Relaxed surfaces of IrO2 (P-3m1)

Miller indices refer to the conventional cell with roughly a = 3.1 Å, c = 4.5 Å. A slab's termination, or an adsorbate's site, needn't be the most stable one. Unless it was free, the lattice is the bulk crystal's, which may come from another functional.

A (0001) slab (2 Ir and 4 O atoms, net moment 0.6 μB), relaxed in r2SCAN:
6
Lattice="3.1194 0 0 -1.5597 2.7015 0 0 0 20.4154" pbc="T T F"
O 1.56 0.901 7.16
Ir 0 0 8.053
O 0 1.801 8.944
O 1.56 0.901 11.471
Ir 0 0 12.362
O 0 1.801 13.256

A (0001) slab with H added as an adsorbate (1 H, 8 Ir and 16 O atoms, net moment 0.9 μB), relaxed in r2SCAN with the first 12 atoms held:
25
Lattice="6.2389 0 0 -3.1194 5.403 0 0 0 20.4154" pbc="T T F"
O 1.56 0.901 5.91
O 4.679 0.901 5.91
O 0 3.602 5.91
O 3.119 3.602 5.91
Ir 0 0 6.803
Ir 3.119 0 6.803
Ir -1.56 2.702 6.803
Ir 1.56 2.702 6.803
O 0 1.801 7.694
O 3.119 1.801 7.694
O -1.56 4.503 7.694
O 1.56 4.503 7.694
O 3.119 3.602 10.116
O 1.559 0.901 10.237
O 4.679 0.901 10.237
O 0 3.602 10.237
Ir 3.119 0 11.108
Ir 1.595 2.722 11.07
Ir 4.644 2.722 11.07
Ir 3.119 5.362 11.07
O 3.119 1.817 12.017
O -1.574 4.494 12.017
O 1.574 4.494 12.017
O 0 1.801 12.083
H 0 1.801 13.048

A (0001) slab with CH3 added as an adsorbate (1 C, 3 H, 8 Ir and 16 O atoms, net moment 0.1 μB), relaxed in r2SCAN with the first 12 atoms held:
28
Lattice="6.2389 0 0 -3.1194 5.403 0 0 0 20.4154" pbc="T T F"
O 1.56 0.901 5.91
O 4.679 0.901 5.91
O 0 3.602 5.91
O 3.119 3.602 5.91
Ir 0 0 6.803
Ir 3.119 0 6.803
Ir -1.56 2.702 6.803
Ir 1.56 2.702 6.803
O 0 1.801 7.694
O 3.119 1.801 7.694
O -1.56 4.503 7.694
O 1.56 4.503 7.694
O 3.113 3.605 10.127
O 1.552 0.905 10.244
O 4.675 0.905 10.244
O -0.006 3.603 10.244
Ir 3.113 0.003 11.112
Ir 1.584 2.722 11.079
Ir 4.642 2.722 11.079
Ir 3.113 5.371 11.079
O 3.113 1.819 12.029
O -1.579 4.498 12.028
O 1.567 4.498 12.029
O -0.006 1.804 12.095
C -0.007 1.804 13.54
H 0.89 1.286 13.875
H 5.335 1.286 13.875
H -0.007 2.84 13.875
